Relaxed structures from a DFT study of Ru on W's site at the stacking fault on (110) in WSi2 (I4/mmm)

They can include metastable forms and reference structures, such as a clean host or a free molecule. Learned potentials proposed many of the starting structures, and made any amorphous part.

A guest at one site (RuSi88W43), relaxed in r2SCAN:
132
Lattice="9.0289 0 0 4.4602 7.8503 0 -2.2572 0 24.9182" pbc="T T T"
Si 1.114 0.648 1.167
Si 5.628 0.648 1.168
W 3.372 1.962 1.173
W 7.887 1.962 1.173
Si 5.631 3.277 1.167
Si 10.145 3.277 1.168
Si 3.344 4.573 1.168
Si 7.858 4.573 1.168
W 5.602 5.888 1.173
W 10.117 5.888 1.173
Si 7.861 7.202 1.168
Si 12.375 7.202 1.168
W 0.001 0 3.449
Si 2.26 1.315 3.438
Si 6.774 1.315 3.439
Si 4.484 2.609 3.438
Si 8.999 2.61 3.439
W 2.229 3.926 3.448
W 6.744 3.925 3.449
Si 4.489 5.239 3.437
Si 9.003 5.239 3.438
Si 6.716 6.535 3.437
Si 11.23 6.536 3.438
W 8.976 7.849 3.448
Si 1.111 0.647 5.709
Si 5.626 0.646 5.706
W 3.372 1.962 5.727
W 7.887 1.963 5.727
Si 5.633 3.278 5.709
Si 10.148 3.278 5.706
Si 3.343 4.573 5.703
Si 7.855 4.57 5.706
W 5.602 5.887 5.722
W 10.117 5.887 5.73
Si 7.862 7.202 5.703
Si 12.379 7.205 5.706
W 0.013 0.015 8.006
W 4.515 0.003 8.008
Si 2.262 1.318 7.978
Si 6.77 1.312 7.984
Si 4.482 2.607 7.977
Si 9.003 2.613 7.984
W 2.231 3.922 8.009
W 6.731 3.91 8.006
Si 4.488 5.239 7.973
Si 8.998 5.235 7.978
Si 6.717 6.537 7.973
Si 11.236 6.541 7.978
Si 5.675 0.631 10.239
Ru 3.373 1.965 10.191
Si 1.07 3.294 10.24
Si 3.375 4.58 10.22
Si 7.879 4.574 10.243
W 5.603 5.889 10.227
W 10.118 5.888 10.242
Si 3.327 7.203 10.243
Si 7.831 7.196 10.218
Si 1.139 0.635 10.254
W 7.888 1.963 10.256
Si 5.606 3.291 10.254
Si 7.925 0.632 12.474
Si 3.381 0.673 12.482
W 1.136 1.948 12.454
W 5.608 1.978 12.453
Si 3.363 3.253 12.482
Si 7.848 3.294 12.473
Si 5.618 4.574 12.473
Si 10.152 4.562 12.468
W 3.347 5.861 12.461
W 7.856 5.915 12.46
Si 5.586 7.202 12.473
Si 10.08 7.215 12.467
W 2.254 0.001 14.725
W 6.772 0.001 14.705
Si 0 1.313 14.734
Si 4.515 1.311 14.739
Si 2.229 2.614 14.738
Si 6.744 2.612 14.733
W 4.491 3.924 14.724
W 9.001 3.924 14.705
Si 2.233 5.235 14.731
Si 6.745 5.242 14.732
Si 4.459 6.534 14.731
Si 8.971 6.541 14.73
Si -1.146 0.646 17.006
Si 3.368 0.646 17.008
W 1.113 1.965 16.991
W 5.632 1.96 16.991
Si 3.377 3.279 17.008
Si 7.891 3.28 17.006
Si 1.083 4.572 17.007
Si 5.598 4.572 17.008
W 3.344 5.889 16.99
W 7.861 5.885 16.99
Si 5.606 7.203 17.007
Si 10.121 7.204 17.007
W 2.257 0 19.268
W 6.772 0 19.269
Si 0.002 1.315 19.276
Si 4.517 1.315 19.276
Si 2.228 2.61 19.276
Si 6.743 2.61 19.276
W 4.487 3.925 19.268
W 9.002 3.925 19.269
Si 2.232 5.24 19.276
Si 6.747 5.24 19.276
Si 4.457 6.536 19.276
Si 8.973 6.535 19.276
Si -1.144 0.648 21.546
Si 3.371 0.648 21.547
W 1.115 1.962 21.543
W 5.629 1.963 21.543
Si 3.374 3.277 21.547
Si 7.888 3.277 21.547
Si 1.086 4.573 21.546
Si 5.601 4.573 21.547
W 3.345 5.888 21.543
W 7.859 5.888 21.543
Si 5.604 7.202 21.547
Si 10.118 7.202 21.546
W 2.257 0 23.817
W 6.772 0 23.817
Si 0.002 1.314 23.816
Si 4.516 1.314 23.816
Si 2.228 2.611 23.816
Si 6.743 2.611 23.816
W 4.487 3.925 23.817
W 9.002 3.925 23.817
Si 2.231 5.24 23.816
Si 6.746 5.24 23.817
Si 4.459 6.536 23.816
Si 8.973 6.536 23.817

A guest at one site (RuSi88W43, net moment 0.6 μB), relaxed in r2SCAN:
132
Lattice="9.0289 0 0 4.4602 7.8503 0 -2.2572 0 24.9182" pbc="T T T"
Si 1.113 0.647 1.165
Si 5.629 0.648 1.167
W 3.372 1.962 1.171
W 7.886 1.963 1.17
Si 5.631 3.276 1.167
Si 10.145 3.276 1.167
Si 3.344 4.573 1.167
Si 7.859 4.573 1.167
W 5.603 5.886 1.17
W 10.117 5.888 1.172
Si 7.86 7.202 1.167
Si 12.377 7.203 1.165
W 0 0 3.444
W 4.515 0 3.441
Si 2.262 1.316 3.433
Si 6.772 1.314 3.435
Si 4.486 2.61 3.437
Si 9.001 2.612 3.434
W 2.231 3.925 3.442
W 6.745 3.925 3.445
Si 4.489 5.238 3.434
Si 9.004 5.24 3.436
Si 6.717 6.535 3.435
Si 11.228 6.534 3.434
Si 1.116 0.65 5.687
Si 5.631 0.645 5.704
W 3.367 1.958 5.72
W 7.89 1.957 5.723
Si 5.634 3.278 5.705
Si 10.147 3.273 5.705
Si 3.344 4.577 5.705
Si 7.856 4.571 5.705
W 5.599 5.892 5.722
W 10.122 5.892 5.72
Si 7.858 7.204 5.704
Si 12.374 7.199 5.687
Ru 4.461 7.849 7.885
W 4.514 -0.001 7.989
Si 2.259 1.313 7.969
Si 6.779 1.314 7.978
Si 4.486 2.616 7.98
Si 9 2.609 7.976
W 2.23 3.924 7.974
W 6.745 3.925 7.998
Si 4.49 5.24 7.975
Si 9.004 5.234 7.979
Si 6.711 6.536 7.977
Si 11.231 6.536 7.969
Si 5.67 0.644 10.241
W 3.355 1.955 10.229
W 7.907 1.959 10.237
Si 1.092 3.269 10.237
Si 5.589 3.283 10.244
Si 3.368 4.583 10.238
Si 7.901 4.567 10.244
W 5.582 5.893 10.236
W 10.136 5.897 10.229
Si 7.82 7.207 10.24
Si 1.107 0.649 10.254
Si 3.353 7.202 10.254
Si 3.396 0.647 12.472
Si 7.912 0.645 12.484
W 1.115 1.968 12.482
W 5.627 1.963 12.468
Si 3.345 3.28 12.473
Si 7.858 3.278 12.474
Si 5.631 4.574 12.475
Si 10.143 4.571 12.474
W 3.344 5.883 12.484
W 7.861 5.888 12.466
Si 5.577 7.206 12.484
Si 10.092 7.204 12.472
W 2.26 0 14.731
W 6.77 0.001 14.731
Si 0.002 1.313 14.742
Si 4.516 1.313 14.735
Si 2.228 2.615 14.738
Si 6.741 2.613 14.736
W 4.489 3.926 14.731
W 9.001 3.925 14.73
Si 2.231 5.237 14.738
Si 6.748 5.238 14.736
Si 4.458 6.538 14.742
Si 8.973 6.538 14.735
Si -1.147 0.647 17.009
Si 3.368 0.647 17.009
W 1.115 1.962 17.001
W 5.63 1.962 17.001
Si 3.376 3.279 17.008
Si 7.891 3.279 17.008
Si 1.083 4.572 17.008
Si 5.598 4.572 17.008
W 3.344 5.888 17.001
W 7.859 5.888 17.001
Si 5.607 7.204 17.009
Si 10.12 7.204 17.009
W 2.257 0 19.275
W 6.771 0 19.275
Si 0.002 1.315 19.277
Si 4.517 1.315 19.277
Si 2.228 2.61 19.278
Si 6.742 2.61 19.277
W 4.487 3.926 19.275
W 9.001 3.925 19.275
Si 2.232 5.24 19.278
Si 6.747 5.24 19.277
Si 4.458 6.536 19.278
Si 8.972 6.535 19.277
Si -1.144 0.648 21.547
Si 3.371 0.648 21.547
W 1.115 1.963 21.546
W 5.63 1.963 21.546
Si 3.374 3.277 21.547
Si 7.888 3.277 21.547
Si 1.086 4.573 21.547
Si 5.601 4.573 21.547
W 3.345 5.888 21.546
W 7.859 5.888 21.547
Si 5.603 7.202 21.547
Si 10.118 7.202 21.547
W 2.257 0 23.817
W 6.772 0 23.816
Si 0.002 1.315 23.815
Si 4.516 1.315 23.816
Si 2.229 2.611 23.816
Si 6.743 2.611 23.816
W 4.487 3.925 23.817
W 9.002 3.925 23.817
Si 2.231 5.239 23.816
Si 6.746 5.239 23.816
Si 4.459 6.536 23.816
Si 8.973 6.536 23.815

A guest at one site (RuSi88W43), relaxed in r2SCAN:
132
Lattice="9.0289 0 0 4.4602 7.8503 0 -2.2572 0 24.9182" pbc="T T T"
Si 1.112 0.647 1.166
Si 5.63 0.648 1.165
W 3.372 1.963 1.175
W 7.887 1.963 1.172
Si 5.632 3.278 1.166
Si 10.144 3.276 1.166
Si 3.345 4.574 1.165
Si 7.858 4.573 1.167
W 5.602 5.887 1.172
W 10.117 5.888 1.179
Si 7.86 7.201 1.166
Si 12.376 7.202 1.167
W 0.009 0.005 3.45
Si 2.258 1.314 3.427
Si 6.768 1.315 3.436
Si 4.487 2.611 3.427
Si 9.005 2.61 3.436
W 6.736 3.92 3.45
Si 4.487 5.235 3.436
Si 9.002 5.239 3.435
Si 6.718 6.54 3.437
Si 11.232 6.536 3.435
W 4.509 0.009 3.452
W 2.236 3.916 3.453
Si 1.104 0.642 5.706
Si 5.626 0.64 5.704
Ru 3.372 1.963 5.703
W 7.887 1.963 5.713
Si 5.641 3.283 5.706
Si 10.148 3.285 5.704
Si 3.335 4.576 5.705
Si 7.857 4.573 5.706
W 5.602 5.888 5.712
W 10.117 5.888 5.713
Si 7.869 7.199 5.705
Si 12.377 7.203 5.706
W 0.008 0.006 7.97
W 4.508 0.008 7.969
Si 2.262 1.313 7.984
Si 6.766 1.313 7.977
Si 4.483 2.612 7.984
Si 9.008 2.613 7.977
W 2.237 3.918 7.97
W 6.736 3.92 7.971
Si 4.485 5.232 7.977
Si 8.999 5.235 7.976
Si 6.72 6.544 7.977
Si 11.235 6.541 7.976
Si 1.139 0.647 10.243
Si 5.654 0.646 10.243
W 3.372 1.962 10.237
W 7.888 1.963 10.232
Si 1.091 3.279 10.243
Si 5.606 3.278 10.242
Si 3.369 4.573 10.242
Si 7.883 4.571 10.242
W 5.603 5.888 10.232
W 10.117 5.888 10.223
Si 3.322 7.205 10.241
Si 7.837 7.202 10.242
Si 3.399 0.646 12.472
Si 7.911 0.648 12.471
W 1.114 1.964 12.474
W 5.63 1.961 12.472
Si 3.345 3.28 12.472
Si 7.861 3.278 12.471
Si 5.628 4.571 12.471
Si 10.141 4.574 12.473
W 3.343 5.888 12.472
W 7.861 5.887 12.474
Si 5.575 7.205 12.471
Si 10.092 7.202 12.472
W 2.257 0 14.727
W 6.772 0 14.728
Si 0.002 1.313 14.736
Si 4.517 1.312 14.736
Si 2.228 2.613 14.736
Si 6.742 2.613 14.736
W 4.488 3.925 14.726
W 9.002 3.925 14.728
Si 2.232 5.238 14.737
Si 6.747 5.237 14.736
Si 4.457 6.538 14.736
Si 8.972 6.538 14.736
Si -1.147 0.646 17.007
Si 3.368 0.646 17.007
W 1.115 1.962 16.999
W 5.629 1.963 16.999
Si 3.377 3.279 17.007
Si 7.891 3.279 17.007
Si 1.083 4.572 17.007
Si 5.598 4.571 17.007
W 3.345 5.887 16.999
W 7.859 5.888 16.999
Si 5.606 7.204 17.007
Si 10.121 7.204 17.007
W 2.257 0 19.274
W 6.771 0 19.275
Si 0.002 1.315 19.277
Si 4.517 1.315 19.277
Si 2.228 2.61 19.277
Si 6.742 2.61 19.277
W 4.487 3.925 19.275
W 9.002 3.925 19.274
Si 2.232 5.24 19.277
Si 6.747 5.24 19.277
Si 4.458 6.535 19.277
Si 8.972 6.535 19.277
Si -1.144 0.648 21.546
Si 3.371 0.648 21.547
W 1.115 1.963 21.546
W 5.629 1.963 21.547
Si 3.374 3.277 21.546
Si 7.888 3.277 21.547
Si 1.086 4.574 21.547
Si 5.601 4.573 21.547
W 3.345 5.888 21.547
W 7.859 5.888 21.547
Si 5.604 7.202 21.547
Si 10.118 7.202 21.547
W 6.772 0 23.821
Si 0.003 1.315 23.815
Si 4.515 1.315 23.817
Si 2.227 2.61 23.815
Si 6.743 2.611 23.816
W 4.487 3.925 23.821
W 9.001 3.927 23.819
Si 2.231 5.239 23.817
Si 6.745 5.239 23.817
Si 4.459 6.536 23.816
Si 8.974 6.536 23.816
W 6.718 7.849 23.819

A guest at one site (RuSi88W43), relaxed in r2SCAN:
132
Lattice="9.0289 0 0 4.4602 7.8503 0 -2.2572 0 24.9182" pbc="T T T"
Si 1.107 0.644 1.167
Si 5.631 0.642 1.166
Ru 3.372 1.963 1.167
W 7.886 1.963 1.168
Si 5.637 3.281 1.167
Si 10.142 3.284 1.167
Si 3.339 4.58 1.166
Si 7.859 4.574 1.167
W 5.602 5.888 1.168
W 10.117 5.888 1.167
Si 7.865 7.196 1.166
Si 12.374 7.202 1.167
W 0.009 0.006 3.427
W 4.508 0.011 3.423
Si 2.259 1.315 3.446
Si 6.768 1.316 3.437
Si 4.485 2.611 3.446
Si 9.005 2.61 3.438
W 2.236 3.915 3.424
W 6.735 3.921 3.427
Si 4.487 5.235 3.438
Si 9.002 5.239 3.437
Si 6.717 6.541 3.438
Si 11.231 6.537 3.437
Si 1.109 0.646 5.707
Si 5.626 0.646 5.707
W 3.372 1.963 5.705
W 7.887 1.963 5.707
Si 5.635 3.28 5.707
Si 10.147 3.279 5.707
Si 3.341 4.573 5.707
Si 7.855 4.571 5.707
W 5.602 5.888 5.708
W 10.116 5.888 5.7
Si 7.863 7.203 5.707
Si 12.379 7.204 5.707
W 0 0 7.977
Si 2.261 1.313 7.978
Si 6.774 1.312 7.977
Si 4.484 2.612 7.978
Si 9 2.613 7.976
W 2.23 3.927 7.979
W 6.744 3.925 7.977
Si 4.489 5.237 7.977
Si 9.004 5.237 7.977
Si 6.716 6.538 7.977
Si 11.23 6.538 7.977
W 8.976 7.849 7.979
Si 1.14 0.646 10.243
Si 5.654 0.646 10.241
W 3.373 1.963 10.236
W 7.888 1.963 10.235
Si 1.091 3.279 10.242
Si 5.605 3.279 10.242
Si 3.37 4.571 10.241
Si 7.885 4.571 10.242
W 5.604 5.888 10.235
W 10.117 5.888 10.236
Si 3.32 7.204 10.241
Si 7.836 7.204 10.242
Si 3.397 0.646 12.472
Si 7.912 0.647 12.471
W 1.115 1.962 12.475
W 5.629 1.962 12.475
Si 3.347 3.279 12.471
Si 7.861 3.278 12.471
Si 5.628 4.572 12.471
Si 10.142 4.572 12.472
W 3.345 5.887 12.475
W 7.859 5.887 12.476
Si 5.577 7.203 12.472
Si 10.091 7.203 12.471
W 2.257 0 14.731
W 6.772 0 14.731
Si 0.003 1.312 14.736
Si 4.517 1.312 14.736
Si 2.228 2.613 14.736
Si 6.742 2.613 14.736
W 4.488 3.925 14.731
W 9.002 3.925 14.73
Si 2.233 5.238 14.736
Si 6.747 5.237 14.737
Si 4.458 6.538 14.736
Si 8.972 6.538 14.737
Si -1.147 0.646 17.006
Si 3.368 0.646 17.007
W 1.115 1.962 17.002
W 5.63 1.962 17.002
Si 3.377 3.279 17.006
Si 7.891 3.279 17.007
Si 1.083 4.571 17.007
Si 5.598 4.571 17.007
W 3.345 5.887 17.003
W 7.86 5.887 17.002
Si 5.607 7.204 17.007
Si 10.122 7.204 17.007
W 6.772 0 19.28
Si 0.004 1.316 19.276
Si 4.516 1.315 19.276
Si 2.226 2.609 19.276
Si 6.743 2.61 19.277
W 4.487 3.924 19.28
W 9.001 3.926 19.278
Si 2.232 5.24 19.276
Si 6.747 5.24 19.277
Si 4.458 6.536 19.277
Si 8.973 6.535 19.277
W 6.718 7.849 19.278
Si -1.145 0.647 21.546
Si 3.372 0.648 21.545
W 5.629 1.962 21.55
Si 3.375 3.278 21.545
Si 7.886 3.277 21.545
Si 1.087 4.574 21.545
Si 5.6 4.573 21.546
W 3.345 5.888 21.55
Si 5.603 7.201 21.545
Si 10.119 7.203 21.545
W 1.115 1.963 21.553
W 7.859 5.887 21.556
W 2.251 0.009 23.829
W 6.78 0.005 23.827
Si 0 1.314 23.807
Si 4.51 1.315 23.815
Si 2.229 2.611 23.807
Si 6.748 2.611 23.814
W 4.478 3.92 23.827
W 9.007 3.916 23.83
Si 2.229 5.235 23.815
Si 6.743 5.238 23.815
Si 4.461 6.541 23.814
Si 8.975 6.537 23.814

A guest at one site (RuSi88W43), relaxed in r2SCAN:
132
Lattice="9.0289 0 0 4.4602 7.8503 0 -2.2572 0 24.9182" pbc="T T T"
Si 1.119 0.648 1.168
Si 5.629 0.649 1.175
W 3.378 1.953 1.153
W 7.878 1.958 1.156
Si 5.628 3.272 1.168
Si 10.143 3.276 1.168
Si 3.346 4.575 1.168
Si 7.861 4.579 1.168
W 5.611 5.893 1.156
W 10.111 5.898 1.153
Si 7.86 7.202 1.176
Si 12.37 7.203 1.168
W 0 0.001 3.434
W 4.514 0 3.43
Si 2.258 1.315 3.438
Si 6.775 1.316 3.437
Si 4.485 2.612 3.438
Si 8.999 2.61 3.438
W 2.23 3.926 3.427
W 6.744 3.926 3.434
Si 4.49 5.241 3.437
Si 9.003 5.239 3.438
Si 6.713 6.535 3.438
Si 11.231 6.536 3.438
Si 1.111 0.646 5.706
Si 5.623 0.645 5.706
W 3.371 1.964 5.709
W 7.886 1.963 5.707
Si 5.634 3.279 5.706
Si 10.148 3.279 5.706
Si 3.341 4.572 5.706
Si 7.855 4.572 5.706
W 5.603 5.888 5.707
W 10.118 5.887 5.709
Si 7.866 7.205 5.707
Si 12.378 7.204 5.706
W 0 0 7.981
W 4.515 0 7.981
Si 2.26 1.313 7.977
Si 6.775 1.312 7.978
Si 4.485 2.613 7.977
Si 9 2.613 7.976
W 2.23 3.925 7.981
W 6.744 3.925 7.981
Si 4.49 5.237 7.977
Si 9.005 5.237 7.977
Si 6.715 6.538 7.978
Si 11.229 6.538 7.977
Si 1.141 0.646 10.242
Si 5.655 0.646 10.242
W 3.373 1.963 10.237
W 7.888 1.963 10.236
Si 1.091 3.279 10.241
Si 5.605 3.279 10.242
Si 3.37 4.572 10.241
Si 7.885 4.571 10.242
W 5.603 5.888 10.236
W 10.117 5.888 10.237
Si 3.32 7.204 10.242
Si 7.835 7.204 10.242
Si 3.397 0.646 12.471
Si 7.912 0.647 12.471
W 1.115 1.962 12.476
W 5.629 1.962 12.477
Si 3.346 3.279 12.471
Si 7.862 3.279 12.472
Si 5.627 4.572 12.471
Si 10.141 4.571 12.472
W 3.344 5.887 12.477
W 7.859 5.888 12.476
Si 5.577 7.204 12.471
Si 10.091 7.204 12.471
W 2.257 0 14.731
W 6.772 0 14.732
Si 0.003 1.312 14.736
Si 4.517 1.312 14.735
Si 2.227 2.613 14.736
Si 6.742 2.613 14.736
W 4.487 3.925 14.732
W 9.001 3.925 14.732
Si 2.232 5.237 14.736
Si 6.747 5.237 14.736
Si 4.457 6.538 14.735
Si 8.972 6.538 14.736
Si -1.146 0.646 17.007
Si 3.366 0.645 17.006
W 1.114 1.964 17.004
W 5.629 1.962 17.006
Si 3.377 3.278 17.007
Si 7.891 3.279 17.007
Si 1.083 4.571 17.007
Si 5.598 4.572 17.007
W 3.346 5.888 17.006
W 7.86 5.886 17.004
Si 5.609 7.205 17.006
Si 10.121 7.204 17.007
W 2.257 0 19.283
W 6.772 -0.001 19.279
Si 0.001 1.315 19.275
Si 4.519 1.316 19.275
Si 2.229 2.611 19.275
Si 6.742 2.609 19.276
W 4.487 3.925 19.279
W 9.002 3.925 19.286
Si 2.233 5.24 19.275
Si 6.746 5.239 19.275
Si 4.456 6.534 19.276
Si 8.974 6.535 19.275
Si -1.138 0.648 21.545
Si 3.372 0.648 21.537
Si 3.371 3.272 21.545
Si 7.886 3.275 21.545
Si 1.089 4.574 21.545
Si 5.604 4.578 21.545
Si 5.603 7.201 21.537
Si 10.113 7.202 21.545
W 1.121 1.952 21.56
W 5.621 1.957 21.557
W 3.354 5.892 21.557
W 7.854 5.897 21.56
Ru 2.257 0 23.816
W 6.772 0 23.816
Si -0.002 1.321 23.816
Si 4.523 1.319 23.816
Si 2.225 2.617 23.815
Si 6.744 2.611 23.815
W 4.487 3.925 23.816
W 9.002 3.925 23.816
Si 2.23 5.239 23.816
Si 6.75 5.234 23.816
Si 4.452 6.532 23.815
Si 8.976 6.529 23.815
